Relaxed point defects in Hf3FeSi3 (Cmcm)

Each is one defect in a periodic cell, named by the atoms that it adds and removes. Nearby atoms may have rearranged, and its site needn't be the most stable one. Unless it was free, the lattice is the bulk crystal's, which may come from another functional.

One Hf vacancy (Fe12Hf35Si36, net moment 0.6 μB), relaxed in r2SCAN:
83
Lattice="-3.725 9.6212 0 13.0879 -4.7908 0 0 0 -12.4653" pbc="T T T"
Fe 0.004 0.003 -12.452
Fe 3.728 0.009 -12.451
Fe 1.883 4.815 -12.455
Fe 5.642 4.83 -12.458
Fe 11.223 0 -12.448
Si 11.246 -4.024 -11.28
Si 1.844 0.763 -11.272
Si 5.616 0.757 -11.277
Si 9.344 0.76 -11.294
Si 0.006 5.469 -11.272
Si 3.751 5.564 -11.287
Hf 5.596 -1.989 -11.217
Hf 9.307 -1.977 -11.209
Hf 3.769 2.827 -11.2
Hf 7.483 2.84 -11.218
Hf -1.875 7.624 -11.227
Si 11.277 -2.589 -9.396
Si 1.801 2.207 -9.397
Si 9.347 2.2 -9.355
Si 0 6.994 -9.366
Si 7.465 -2.62 -9.346
Hf -0.007 0.057 -9.348
Hf 3.735 0.064 -9.343
Hf 7.472 0.063 -9.343
Si 5.615 2.195 -9.343
Hf -1.882 4.877 -9.342
Hf 1.884 4.883 -9.34
Hf 5.62 4.879 -9.349
Hf 5.589 -1.976 -7.489
Hf 9.341 -1.969 -7.488
Hf -0.007 2.83 -7.481
Hf 3.728 2.829 -7.487
Hf 7.477 2.856 -7.491
Hf -1.864 7.649 -7.502
Si 11.202 -4.018 -7.433
Si 1.879 0.777 -7.427
Si 5.614 0.767 -7.411
Si 9.352 0.772 -7.42
Si 0.005 5.565 -7.427
Si 3.749 5.575 -7.413
Fe -0.001 0.017 -6.248
Fe 3.745 0.01 -6.227
Fe 7.487 0.015 -6.228
Fe -1.863 4.822 -6.224
Fe 1.879 4.828 -6.22
Fe 5.619 4.825 -6.223
Si 7.5 4.077 -5.055
Si -1.852 8.873 -5.058
Hf 11.243 -2.805 -4.978
Si 5.615 -0.742 -5.045
Si 9.361 -0.738 -5.045
Hf 1.88 1.992 -4.976
Hf 5.627 1.998 -4.978
Hf 9.375 2.002 -4.984
Si 0.01 4.066 -5.043
Si 3.75 4.065 -5.04
Hf 0.026 6.802 -4.981
Hf 3.764 6.806 -4.976
Si 9.369 -2.164 -3.112
Hf 3.741 -0.042 -3.111
Hf 7.492 -0.033 -3.114
Hf 11.24 -0.027 -3.097
Si 0.016 2.647 -3.095
Si 3.753 2.641 -3.103
Si 7.498 2.649 -3.126
Hf 1.88 4.771 -3.092
Hf 5.629 4.777 -3.108
Hf 9.372 4.787 -3.128
Si -1.847 7.442 -3.12
Si 1.889 7.451 -3.111
Hf 11.239 -2.816 -1.259
Hf 1.876 1.978 -1.251
Hf 5.635 1.999 -1.252
Hf 9.351 1.993 -1.283
Hf 3.777 6.82 -1.263
Si 5.607 -0.745 -1.18
Si 9.361 -0.741 -1.171
Si 3.757 4.073 -1.162
Si 7.509 4.065 -1.19
Hf 0.023 6.778 -1.243
Si -1.862 8.851 -1.188
Si 0.01 4.023 -1.094
Fe 7.477 0.01 -0.007

One Fe vacancy (Fe11Hf36Si36, net moment 1.8 μB), relaxed in r2SCAN:
83
Lattice="-3.725 9.6212 0 13.0879 -4.7908 0 0 0 -12.4653" pbc="T T T"
Fe 7.477 -0.003 -12.46
Fe 5.682 4.819 -12.462
Si 11.334 -4.057 -11.314
Si 1.753 0.735 -11.307
Si 5.587 0.745 -11.296
Si 9.348 0.776 -11.295
Si 0.008 5.572 -11.287
Si 3.768 5.559 -11.297
Hf 5.598 -1.99 -11.212
Hf 9.353 -1.986 -11.212
Hf 3.733 2.813 -11.21
Hf 7.446 2.808 -11.205
Hf -0.003 2.853 -11.192
Hf -1.849 7.608 -11.196
Si 7.475 -2.625 -9.356
Hf 3.72 0.057 -9.358
Hf 7.474 0.059 -9.358
Si 5.599 2.184 -9.352
Si 9.344 2.206 -9.361
Hf -1.868 4.856 -9.358
Hf 1.878 4.86 -9.358
Hf 5.628 4.873 -9.362
Si 11.206 -2.622 -9.348
Hf -0.007 0.05 -9.322
Si 1.873 2.174 -9.35
Si 0.006 6.995 -9.347
Hf 5.598 -1.978 -7.486
Hf 9.333 -1.967 -7.479
Hf -0.007 2.825 -7.491
Hf 3.739 2.836 -7.48
Hf 7.472 2.837 -7.483
Hf -1.871 7.631 -7.482
Si 11.211 -4.041 -7.414
Si 1.871 0.753 -7.412
Si 5.606 0.758 -7.421
Si 9.351 0.77 -7.419
Si 0.006 5.56 -7.419
Si 3.749 5.572 -7.42
Fe 0 0 -6.233
Fe 3.743 0.002 -6.234
Fe 7.482 0.013 -6.234
Fe -1.862 4.811 -6.233
Fe 1.881 4.817 -6.231
Fe 5.62 4.828 -6.232
Si 7.492 4.077 -5.054
Si -1.848 8.871 -5.052
Hf 11.234 -2.8 -4.983
Si 5.614 -0.741 -5.045
Si 9.357 -0.73 -5.046
Hf 1.891 1.994 -4.982
Hf 5.624 1.995 -4.985
Hf 9.369 2.006 -4.974
Si 0.012 4.06 -5.047
Si 3.757 4.072 -5.044
Hf 0.03 6.797 -4.986
Hf 3.765 6.809 -4.98
Si 9.357 -2.165 -3.119
Hf 3.735 -0.043 -3.103
Hf 7.484 -0.029 -3.107
Hf 11.231 -0.025 -3.107
Si 0.019 2.624 -3.104
Si 3.764 2.646 -3.113
Si 7.49 2.656 -3.115
Hf 1.889 4.771 -3.107
Hf 5.643 4.773 -3.107
Hf 9.37 4.78 -3.143
Si -1.843 7.452 -3.117
Si 1.888 7.455 -3.11
Hf 11.212 -2.778 -1.269
Hf 1.917 2.023 -1.26
Hf 5.63 2.017 -1.255
Hf 9.365 1.977 -1.274
Hf 0.01 6.816 -1.253
Hf 3.765 6.82 -1.253
Si 5.595 -0.729 -1.168
Si 9.355 -0.741 -1.179
Si 0.015 4.055 -1.17
Si 3.775 4.085 -1.17
Si 7.61 4.096 -1.158
Si -1.971 8.888 -1.152
Fe 3.68 0.012 -0.003
Fe -1.862 4.811 0
Fe 1.886 4.834 -0.005

One Si vacancy (Fe12Hf36Si35, net moment 0.1 μB), relaxed in r2SCAN:
83
Lattice="-3.725 9.6212 0 13.0879 -4.7908 0 0 0 -12.4653" pbc="T T T"
Fe 7.484 0.015 -12.462
Fe -1.85 4.812 -12.458
Fe 1.864 4.829 -12.461
Fe -3.721 9.612 -12.459
Fe 3.745 -0.034 -12.426
Si 11.214 -4.034 -11.282
Si 1.865 0.773 -11.285
Si 5.613 0.782 -11.285
Si 9.356 0.777 -11.284
Si 3.737 5.585 -11.282
Hf 5.562 -1.953 -11.21
Hf 9.329 -1.965 -11.205
Hf -0.014 2.84 -11.214
Hf 3.727 2.849 -11.208
Hf 7.49 2.848 -11.208
Si 0.001 5.619 -11.213
Hf -1.838 7.661 -11.207
Si 7.426 -2.61 -9.349
Si 11.211 -2.607 -9.349
Hf 0.002 0.053 -9.349
Hf 3.735 0.094 -9.349
Hf 7.471 0.075 -9.349
Si 1.862 2.198 -9.349
Si 5.606 2.205 -9.349
Si 9.384 2.2 -9.349
Hf -1.876 4.848 -9.349
Hf 1.864 4.862 -9.349
Hf 5.608 4.885 -9.349
Hf 5.562 -1.953 -7.488
Hf 9.329 -1.965 -7.493
Hf -0.014 2.84 -7.484
Hf 3.727 2.849 -7.49
Hf 7.49 2.848 -7.49
Si 0.001 5.619 -7.485
Hf -1.838 7.661 -7.491
Si 11.214 -4.034 -7.416
Si 1.865 0.773 -7.413
Si 5.613 0.782 -7.413
Si 9.356 0.777 -7.414
Si 3.737 5.585 -7.416
Fe 3.745 -0.034 -6.272
Fe 7.484 0.015 -6.236
Fe -1.85 4.812 -6.24
Fe 1.864 4.829 -6.237
Fe 5.616 4.835 -6.232
Fe -3.721 9.612 -6.239
Si 5.613 -0.734 -5.053
Si 9.362 -0.732 -5.054
Si 0.013 4.061 -5.051
Si 3.744 4.073 -5.051
Si 7.497 4.079 -5.053
Si -1.844 8.876 -5.053
Hf 11.234 -2.806 -4.976
Hf 1.886 1.994 -4.978
Hf 5.627 2.007 -4.981
Hf 9.385 2.01 -4.982
Hf 0.026 6.796 -4.989
Hf 3.758 6.816 -4.984
Si 9.357 -2.159 -3.116
Hf 3.751 -0.036 -3.116
Hf 7.491 -0.031 -3.116
Hf 11.236 -0.028 -3.116
Si 0.017 2.634 -3.116
Si 3.757 2.645 -3.116
Si 7.503 2.651 -3.116
Hf 1.882 4.771 -3.116
Hf 5.626 4.779 -3.116
Hf 9.376 4.784 -3.116
Si -1.835 7.448 -3.116
Si 1.887 7.456 -3.116
Hf 11.234 -2.806 -1.256
Hf 1.886 1.994 -1.255
Hf 5.627 2.007 -1.252
Hf 9.385 2.01 -1.25
Si 5.613 -0.734 -1.18
Si 9.362 -0.732 -1.179
Si 0.013 4.061 -1.182
Si 3.744 4.073 -1.181
Si 7.497 4.079 -1.18
Hf 0.026 6.796 -1.244
Hf 3.758 6.816 -1.249
Si -1.844 8.876 -1.179
Fe 5.616 4.835 -0.001
